Relaxed surfaces of La2Al4O9 (Pbam)

Miller indices refer to the conventional cell with roughly a = 7.7 Å, b = 8.5 Å, c = 5.7 Å. A slab's termination, or an adsorbate's site, needn't be the most stable one. Unless it was free, the lattice is the bulk crystal's, which may come from another functional.

A (021) slab (32 Al, 16 La and 72 O atoms), relaxed in r2SCAN with the first 60 atoms held:
120
Lattice="7.639 0 0 0 14.1029 0 0 0 31.2501" pbc="T T F"
O 1.171 0.701 12.599
O 2.648 7.753 12.599
O 6.852 2.672 12.88
Al 6.55 4.414 12.851
O 4.606 9.723 12.88
Al 4.908 11.465 12.851
Al 3.819 6.318 13.125
Al 0 13.369 13.125
O 3.033 2.991 13.312
O 0.787 10.043 13.312
La 4.957 1.319 13.433
O 4.95 4.856 13.448
La 6.501 8.371 13.433
O 6.509 11.908 13.448
O 0 5.219 13.939
O 3.819 12.271 13.939
La 1.138 2.068 14.444
O 2.689 5.583 14.429
La 2.682 9.12 14.444
O 1.13 12.634 14.429
O 6.852 0.396 14.566
O 4.606 7.447 14.566
Al 3.819 4.121 14.752
Al 0 11.173 14.752
O 3.033 0.716 14.997
Al 1.088 6.025 15.026
O 0.787 7.767 14.997
Al 2.731 13.077 15.026
O 4.991 2.686 15.278
O 6.468 9.737 15.278
O 2.648 3.2 15.972
O 1.171 10.252 15.972
Al 4.908 6.912 16.224
Al 6.55 13.964 16.224
O 4.606 5.17 16.253
O 6.852 12.222 16.253
Al 3.819 1.765 16.498
Al 0 8.816 16.498
O 0.787 5.49 16.684
O 3.033 12.542 16.684
O 4.95 0.303 16.821
La 6.501 3.818 16.806
O 6.509 7.355 16.821
La 4.957 10.869 16.806
O 0 0.667 17.311
O 3.819 7.718 17.311
O 2.689 1.03 17.802
La 2.682 4.567 17.817
O 1.13 8.081 17.802
La 1.138 11.618 17.817
O 4.606 2.895 17.938
O 6.852 9.946 17.938
Al 0 6.62 18.125
Al 3.819 13.671 18.125
Al 1.088 1.472 18.399
O 0.787 3.215 18.37
Al 2.731 8.524 18.399
O 3.033 10.266 18.37
O 6.468 5.185 18.651
O 4.991 12.236 18.651
O 5.722 3.713 9.139
O 0.845 4.918 9.097
O 5.737 10.764 9.139
O 2.975 11.969 9.097
O 4.786 0.404 9.304
O 6.672 7.456 9.304
Al 5.251 2.065 9.719
Al 6.207 9.117 9.719
Al 7.514 3.68 9.873
La 5.049 5.849 9.889
Al 3.944 10.732 9.873
La 6.409 12.901 9.889
O 7.041 1.841 9.965
O 4.418 8.893 9.965
La 0.982 6.523 10.458
La 2.838 13.574 10.458
O 4.094 2.348 11.012
O 7.365 9.399 11.012
O 1.215 2.99 11.073
O 2.604 10.042 11.073
O 6.869 4.942 11.188
O 4.59 11.993 11.188
O 3.093 5.232 11.34
O 0.726 12.283 11.34
Al 0.028 1.635 11.619
Al 2.846 3.469 11.622
Al 3.791 8.686 11.619
Al 0.973 10.52 11.622
O 6.499 0.142 11.892
O 4.96 7.193 11.892
O 1.14 5.744 19.359
O 2.679 12.796 19.359
Al 4.793 2.417 19.629
Al 7.611 4.251 19.632
Al 6.666 9.469 19.629
Al 3.848 11.303 19.632
O 4.546 0.654 19.91
O 6.913 7.705 19.91
O 0.77 0.944 20.063
O 3.049 7.996 20.063
O 6.424 2.896 20.177
O 3.545 3.538 20.238
O 5.035 9.947 20.177
O 0.274 10.59 20.238
La 4.801 6.415 20.792
La 6.657 13.466 20.792
O 0.598 4.045 21.285
O 3.221 11.096 21.285
La 2.59 0.037 21.362
Al 0.125 2.206 21.377
La 1.23 7.088 21.362
Al 3.695 9.257 21.377
Al 2.388 3.821 21.531
Al 1.432 10.872 21.531
O 2.853 5.482 21.946
O 0.967 12.533 21.946
O 1.917 2.173 22.111
O 1.902 9.225 22.111
O 6.794 0.968 22.153
O 4.664 8.02 22.153
